Relaxed point defects in KBeSb (P63/mmc)

Each is one defect in a periodic cell, named by the atoms that it adds and removes. Nearby atoms may have rearranged, and its site needn't be the most stable one. Unless it was free, the lattice is the bulk crystal's, which may come from another functional.

One interstitial Be atom (Be37K36Sb36, charge +2), relaxed in r2SCAN:
109
Lattice="-4.2146 14.5998 0 10.5365 -3.6499 10.7994 10.5365 -3.6499 -10.7994" pbc="T T T"
Be 10.534 -3.642 -8.099
Sb 8.415 -2.428 -8.104
Be 10.535 -1.215 -8.099
Sb 10.536 1.197 -8.1
Be 8.43 2.418 -8.099
Sb 8.437 4.859 -8.1
Be 6.323 5.98 -8.099
Sb 6.32 8.502 -8.095
Be 8.43 9.733 -8.098
K 6.317 3.647 -5.364
K 10.538 3.651 -5.375
K 2.079 10.939 -5.351
K 14.776 -3.66 -5.347
K 8.427 0.028 -5.343
K 12.649 0.028 -5.348
K 4.189 7.281 -5.348
K 8.45 7.285 -5.345
K 6.323 10.948 -5.066
Sb 16.866 -4.864 -2.69
Be 8.428 -2.429 -2.663
Be 12.65 -2.429 -2.661
Be 16.856 -2.429 -2.699
Sb 6.329 -1.214 -2.706
Sb 10.54 -1.198 -2.658
Sb 14.751 -1.212 -2.698
Be 2.113 1.221 -2.736
Be 6.321 1.222 -2.698
Be 10.534 1.232 -2.684
Be 14.751 1.22 -2.701
Sb 4.215 2.437 -2.701
Sb 8.426 2.438 -2.697
Sb 12.644 2.434 -2.698
Be 4.215 4.87 -2.695
Be 8.425 4.867 -2.695
Be 12.632 4.861 -2.711
Sb 2.107 6.084 -2.695
Sb 6.322 6.087 -2.7
Sb 10.532 6.08 -2.703
Sb 14.736 6.076 -2.742
Be 2.095 8.511 -2.687
Be 6.32 8.513 -2.663
Be 10.547 8.512 -2.688
Sb -0.004 9.731 -2.7
Sb 4.199 9.727 -2.66
Sb 8.444 9.726 -2.655
Be 0.011 12.162 -2.709
K 18.966 -3.62 -0.056
K 4.24 -0.01 -0.05
K 2.112 3.678 -0.052
K -2.087 10.935 -0.054
K 10.536 -3.647 0.016
K 14.742 -3.639 -0.011
K 8.432 0.007 0.001
K 12.64 -0.004 -0.006
K 16.854 -0.003 -0.034
K 14.727 3.635 -0.05
K 6.336 3.661 -0.017
K 10.532 3.652 -0.011
K 0.001 7.301 -0.023
K 4.217 7.309 -0.004
K 8.421 7.294 -0.005
K 12.615 7.287 -0.047
K 2.108 10.948 -0.008
Be 16.771 -4.818 2.701
Sb 8.415 -2.427 2.698
Sb 12.644 -2.428 2.704
Sb 16.867 -2.427 2.702
Be 6.311 -1.211 2.7
Be 10.533 -1.211 2.701
Be 14.746 -1.224 2.702
Sb 2.12 1.227 2.703
Sb 6.325 1.218 2.703
Sb 10.541 1.224 2.703
Sb 14.745 1.22 2.7
Be 8.442 2.448 2.702
Be 12.645 2.439 2.701
Be 4.304 2.491 2.701
Sb 4.21 4.879 2.7
Sb 8.441 4.871 2.699
Sb 12.66 4.876 2.702
Be 2.101 6.083 2.7
Be 6.341 6.09 2.701
Be 10.548 6.085 2.701
Be 14.746 6.079 2.701
Sb 2.095 8.517 2.702
Sb 6.319 8.518 2.701
Sb 10.535 8.51 2.702
Be -0.006 9.737 2.7
Be 4.212 9.737 2.701
Be 8.424 9.743 2.702
Sb -0.022 12.176 2.699
K 10.537 -3.646 5.387
K 14.742 -3.641 5.413
K 8.433 0.004 5.403
K 12.64 -0.001 5.409
K 6.335 3.663 5.419
K 10.534 3.65 5.413
K 4.216 7.306 5.404
K 8.422 7.294 5.407
K 2.109 10.951 5.407
Be 8.428 -2.43 8.065
Sb 10.539 -1.197 8.058
Be 10.533 1.233 8.087
Sb 8.423 2.439 8.099
Be 8.425 4.868 8.097
Sb 6.321 6.086 8.101
Be 6.32 8.512 8.064
Sb 8.443 9.725 8.054
K 6.321 10.948 10.466

One Be vacancy (Be35K36Sb36, charge -2), relaxed in r2SCAN:
107
Lattice="-4.2146 14.5998 0 10.5365 -3.6499 10.7994 10.5365 -3.6499 -10.7994" pbc="T T T"
K 10.539 -3.542 -10.646
Sb 8.371 -2.456 -8.099
Sb 10.532 1.281 -8.102
Be 8.474 2.499 -8.099
Sb 8.421 4.93 -8.099
Be 6.323 6.137 -8.1
Sb 6.313 8.554 -8.099
Be 8.502 9.755 -8.1
K 10.538 -3.542 -5.552
K 12.558 -0.054 -5.552
K 8.516 -0.043 -5.55
K 14.753 -3.649 -5.439
K 6.344 3.64 -5.42
K 10.538 3.65 -5.449
K 4.223 7.319 -5.42
K 8.427 7.335 -5.428
K 2.106 10.951 -5.44
Sb 16.866 -4.866 -2.692
Be 8.435 -2.433 -2.707
Be 12.644 -2.433 -2.703
Be 16.858 -2.435 -2.688
Sb 6.33 -1.217 -2.708
Sb 10.541 -1.217 -2.693
Sb 14.749 -1.217 -2.702
Be 2.108 1.217 -2.697
Be 6.321 1.214 -2.711
Be 10.536 1.214 -2.707
Be 14.75 1.213 -2.703
Sb 4.213 2.433 -2.699
Sb 8.428 2.428 -2.707
Sb 12.644 2.428 -2.702
Be 4.213 4.863 -2.696
Be 8.429 4.862 -2.702
Be 12.645 4.864 -2.699
Sb 2.109 6.079 -2.693
Sb 6.323 6.082 -2.703
Sb 10.537 6.085 -2.702
Sb 14.754 6.084 -2.695
Be 2.109 8.514 -2.701
Be 6.323 8.519 -2.709
Be 10.54 8.521 -2.698
Sb 0.001 9.735 -2.702
Sb 4.218 9.734 -2.708
Sb 8.429 9.735 -2.701
Be 0.003 12.171 -2.701
K 14.781 -3.661 0.022
K 4.218 0.003 0.038
K 8.438 -0.004 0.004
K 12.661 -0.003 0.008
K 16.882 -0.011 0.02
K 6.299 3.634 0.015
K 10.532 3.641 0.002
K 14.762 3.67 0.02
K 4.196 7.279 0.018
K 8.415 7.29 0.001
K 12.642 7.298 0.042
K 2.12 10.944 0.001
K 6.328 10.939 0.007
K -2.11 10.985 0.027
K 19.052 -3.694 0.149
K 0.001 7.301 0.051
K 2.021 3.598 0.15
Be 16.831 -4.928 2.699
Sb 8.469 -2.429 2.698
Sb 12.66 -2.445 2.699
Sb 16.87 -2.438 2.702
Be 6.359 -1.231 2.699
Be 10.563 -1.222 2.699
Be 14.778 -1.221 2.7
Sb 2.171 1.192 2.698
Sb 6.384 1.196 2.701
Sb 10.556 1.198 2.698
Sb 14.761 1.222 2.699
Be 4.253 2.363 2.699
Be 8.461 2.414 2.7
Be 12.644 2.412 2.699
Sb 4.205 4.849 2.698
Sb 8.416 4.848 2.7
Sb 12.606 4.827 2.696
Be 2.069 6.123 2.7
Be 6.298 6.062 2.699
Be 10.513 6.068 2.7
Be 14.678 6.107 2.7
Sb 2.134 8.545 2.705
Sb 6.298 8.506 2.7
Sb 10.482 8.504 2.699
Be 0.029 9.74 2.701
Be 8.397 9.715 2.699
Be 4.216 9.751 2.701
Sb 0.044 12.149 2.701
K 14.782 -3.662 5.379
K 8.439 -0.004 5.394
K 12.662 -0.003 5.393
K 6.298 3.634 5.382
K 10.533 3.639 5.399
K 4.197 7.274 5.381
K 8.414 7.292 5.398
K 2.121 10.947 5.401
K 6.326 10.939 5.392
Be 8.435 -2.433 8.107
Sb 10.541 -1.217 8.09
Be 10.536 1.215 8.106
Sb 8.429 2.428 8.106
Be 8.43 4.862 8.101
Sb 6.324 6.082 8.102
Be 6.322 8.519 8.108
Sb 8.429 9.735 8.105

One K vacancy (Be36K35Sb36, charge -1), relaxed in r2SCAN:
107
Lattice="-4.2146 14.5998 0 10.5365 -3.6499 10.7994 10.5365 -3.6499 -10.7994" pbc="T T T"
Be 10.536 -1.236 -8.082
Sb 10.535 1.212 -8.104
Be 8.434 2.437 -8.111
Sb 8.43 4.874 -8.11
Be 6.324 6.103 -8.084
Be 8.41 9.745 -8.082
Sb 8.433 -2.435 -8.038
Sb 6.321 8.523 -8.038
K 14.753 -3.654 -5.395
K 10.537 -3.65 -5.381
K 8.429 0.003 -5.393
K 12.642 0.004 -5.392
K 6.32 3.648 -5.404
K 10.537 3.652 -5.402
K 4.207 7.3 -5.394
K 8.435 7.3 -5.392
K 2.104 10.947 -5.392
Sb 14.756 6.084 -2.758
Sb 16.866 -4.87 -2.693
Be 8.425 -2.43 -2.688
Be 12.645 -2.432 -2.689
Be 16.859 -2.439 -2.687
Sb 6.316 -1.214 -2.684
Sb 10.537 -1.215 -2.685
Sb 14.753 -1.216 -2.691
Be 2.088 1.205 -2.717
Be 6.317 1.218 -2.689
Be 10.542 1.22 -2.689
Be 14.755 1.22 -2.688
Sb 4.209 2.429 -2.693
Sb 8.431 2.434 -2.695
Sb 12.65 2.437 -2.69
Be 4.213 4.862 -2.689
Be 8.434 4.87 -2.69
Be 12.66 4.876 -2.718
Sb 2.106 6.076 -2.688
Sb 6.323 6.082 -2.69
Sb 10.543 6.087 -2.691
Be 2.099 8.512 -2.689
Be 6.319 8.517 -2.689
Be 10.542 8.52 -2.689
Sb -0.007 9.734 -2.692
Sb 4.209 9.732 -2.687
Sb 8.429 9.733 -2.687
Be -0.017 12.174 -2.717
K 19.032 -3.761 -0.001
K 10.536 -3.65 0
K 14.768 -3.652 -0.002
K 4.076 -0.007 0.001
K 8.414 0.003 0.002
K 12.655 0.011 -0.002
K 16.87 0.003 0.002
K 2.037 3.53 -0.004
K 6.307 3.637 0.002
K 10.55 3.663 -0.004
K 14.821 3.77 0.001
K -0.012 7.297 -0.003
K 4.203 7.288 0.001
K 8.444 7.296 -0.002
K 12.781 7.307 -0.003
K 2.09 10.951 0.001
K -2.174 11.062 -0.002
Be 16.874 -4.874 2.718
Sb 8.428 -2.434 2.687
Sb 12.648 -2.432 2.687
Sb 16.865 -2.434 2.691
Be 6.316 -1.219 2.688
Be 10.538 -1.218 2.689
Be 14.759 -1.212 2.688
Sb 6.315 1.214 2.691
Sb 10.534 1.218 2.688
Sb 14.752 1.224 2.687
Be 4.198 2.424 2.719
Be 8.424 2.43 2.689
Be 12.645 2.438 2.688
Sb 4.208 4.863 2.69
Sb 8.427 4.866 2.695
Sb 12.648 4.87 2.693
Be 2.103 6.08 2.687
Be 6.315 6.08 2.689
Be 10.541 6.082 2.688
Be 14.77 6.095 2.717
Sb 2.105 8.516 2.691
Sb 6.321 8.515 2.684
Sb 10.541 8.514 2.684
Be -0.001 9.739 2.687
Be 4.213 9.732 2.688
Be 8.433 9.73 2.687
Sb -0.008 12.17 2.692
Sb 2.102 1.216 2.757
K 10.536 -3.651 5.38
K 14.754 -3.647 5.393
K 8.422 0 5.392
K 12.65 0 5.394
K 6.321 3.648 5.402
K 10.538 3.653 5.405
K 4.215 7.295 5.392
K 8.429 7.297 5.393
K 2.105 10.953 5.395
Sb 10.536 -1.223 8.037
Sb 8.424 9.734 8.038
Be 8.448 -2.446 8.081
Be 10.534 1.197 8.083
Sb 8.429 2.426 8.109
Be 8.423 4.863 8.11
Sb 6.323 6.088 8.105
Be 6.321 8.536 8.081
